Relaxed surfaces of GaVO4 (Cmcm)

Miller indices refer to the conventional cell with roughly a = 5.6 Å, b = 8.2 Å, c = 6.0 Å. A slab's termination, or an adsorbate's site, needn't be the most stable one. Unless it was free, the lattice is the bulk crystal's, which may come from another functional.

A (010) slab with H added as an adsorbate (4 Ga, 1 H, 16 O and 4 V atoms, net moment 1 μB), relaxed in r2SCAN+U with the first 8 atoms held:
25
Lattice="5.5769 0 0 0 6.0174 0 0 0 22.7564" pbc="T T F"
O 1.45 4.399 6.108
O 4.124 4.385 6.108
Ga 5.575 4.378 7.133
V 2.787 4.393 7.173
O 0.002 2.789 8.095
O 5.572 5.956 8.118
O 2.786 3.067 8.227
O 2.788 5.72 8.227
V 5.573 1.371 8.978
O 1.445 1.377 9.968
O 4.126 1.38 9.973
Ga 2.785 2.891 10.119
Ga 2.785 5.883 10.119
O 1.406 4.383 10.3
O 4.158 4.389 10.32
V 0.002 4.392 11.354
O 2.765 2.78 12.001
O 2.769 5.981 12.003
O 5.567 5.836 12.239
O 5.563 2.957 12.253
V 2.977 1.372 12.923
Ga 0.284 1.386 13.241
O 1.739 1.383 14.243
O 4.345 1.371 14.288
H 4.228 1.394 15.24

A (010) slab with H added as an adsorbate (4 Ga, 1 H, 16 O and 4 V atoms, net moment 1 μB), relaxed in r2SCAN+U with the first 8 atoms held:
25
Lattice="5.5769 0 0 0 6.0174 0 0 0 22.7564" pbc="T T F"
O 1.45 4.399 6.108
O 4.124 4.385 6.108
Ga 5.575 4.378 7.133
V 2.787 4.393 7.173
O 0.002 2.789 8.095
O 5.572 5.956 8.118
O 2.786 3.067 8.227
O 2.788 5.72 8.227
V 0.005 1.368 8.982
O 1.452 1.383 9.972
O 4.123 1.382 9.996
Ga 2.832 2.926 10.13
Ga 2.805 5.893 10.124
O 1.466 4.421 10.286
O 4.092 4.416 10.346
V 0.058 4.164 11.31
O 2.701 0.128 12.106
O 5.502 2.687 12.109
O 2.697 2.798 12.083
H 4.201 5.596 12.431
O 5.198 5.584 12.505
V 2.675 1.497 13.151
Ga 5.475 1.262 13.256
O 1.356 1.43 14.245
O 3.992 1.469 14.234

A (010) slab with H added as an adsorbate (4 Ga, 1 H, 16 O and 4 V atoms, net moment 1 μB), relaxed in r2SCAN+U with the first 8 atoms held:
25
Lattice="5.5769 0 0 0 6.0174 0 0 0 22.7564" pbc="T T F"
O 1.45 4.399 6.108
O 4.124 4.385 6.108
Ga 5.575 4.378 7.133
V 2.787 4.393 7.173
O 0.002 2.789 8.095
O 5.572 5.956 8.118
O 2.786 3.067 8.227
O 2.788 5.72 8.227
V 5.575 1.373 8.977
O 1.446 1.384 9.977
O 4.129 1.385 9.98
Ga 2.786 2.847 10.096
Ga 2.786 5.876 10.159
O 1.437 4.334 10.272
O 4.133 4.333 10.271
V 5.573 4.399 11.261
O 0.007 5.888 12.015
O 2.791 5.924 12.027
O 2.78 2.698 12.058
O 5.559 3.049 12.266
H 2.797 3.594 12.433
Ga 0.001 1.387 13.097
V 2.788 1.204 13.263
O 1.377 1.268 14.22
O 4.202 1.25 14.216

A (010) slab with H added as an adsorbate (4 Ga, 1 H, 16 O and 4 V atoms, net moment 1 μB), relaxed in r2SCAN+U with the first 8 atoms held:
25
Lattice="5.5769 0 0 0 6.0174 0 0 0 22.7564" pbc="T T F"
O 1.45 4.399 6.108
O 4.124 4.385 6.108
Ga 5.575 4.378 7.133
V 2.787 4.393 7.173
O 0.002 2.789 8.095
O 5.572 5.956 8.118
O 2.786 3.067 8.227
O 2.788 5.72 8.227
V 0 1.371 8.995
O 1.468 1.381 9.999
O 4.109 1.384 9.996
Ga 2.792 2.902 10.09
Ga 2.783 5.831 10.128
O 1.504 4.349 10.373
O 4.075 4.37 10.358
V 5.575 4.469 11.413
O 5.522 0.055 12.046
O 2.836 2.666 12.177
O 2.763 6.001 12.178
O 0.11 3.158 12.558
H 2.722 3.553 12.551
Ga 5.568 1.467 13.163
V 2.782 1.21 13.293
O 1.427 1.242 14.287
O 4.139 1.244 14.293

A (010) slab with H added as an adsorbate (4 Ga, 1 H, 16 O and 4 V atoms, net moment 1 μB), relaxed in r2SCAN+U with the first 8 atoms held:
25
Lattice="5.5769 0 0 0 6.0174 0 0 0 22.7564" pbc="T T F"
O 1.45 4.399 6.108
O 4.124 4.385 6.108
Ga 5.575 4.378 7.133
V 2.787 4.393 7.173
O 0.002 2.789 8.095
O 5.572 5.956 8.118
O 2.786 3.067 8.227
O 2.788 5.72 8.227
V 5.57 1.368 8.98
O 1.45 1.379 9.995
O 4.124 1.388 9.976
Ga 2.747 2.924 10.127
Ga 2.771 5.891 10.124
O 4.114 4.427 10.284
O 1.488 4.41 10.351
V 5.514 4.16 11.313
O 2.866 0.135 12.106
O 0.094 2.685 12.11
O 2.899 2.805 12.086
H 1.376 5.594 12.428
O 0.377 5.584 12.504
V 2.901 1.502 13.15
Ga 0.101 1.261 13.257
O 4.217 1.42 14.245
O 1.583 1.485 14.232

A (010) slab (4 Ga, 16 O and 4 V atoms), relaxed in r2SCAN+U with the first 8 atoms held:
24
Lattice="5.5769 0 0 0 6.0174 0 0 0 22.7564" pbc="T T F"
O 1.45 4.399 6.108
O 4.124 4.385 6.108
Ga 5.575 4.378 7.133
V 2.787 4.393 7.173
O 0.002 2.789 8.095
O 5.572 5.956 8.118
O 2.786 3.067 8.227
O 2.788 5.72 8.227
V 5.574 1.37 8.976
O 1.444 1.376 9.972
O 4.128 1.378 9.973
Ga 2.786 2.882 10.127
Ga 2.786 5.892 10.128
O 1.445 4.388 10.283
O 4.127 4.387 10.283
V 5.574 4.383 11.278
O 2.788 0.052 12.03
O 2.785 2.704 12.029
O 5.576 2.951 12.136
O 5.575 5.799 12.16
V 2.785 1.379 13.082
Ga 5.572 1.373 13.119
O 1.447 1.377 14.146
O 4.122 1.381 14.148
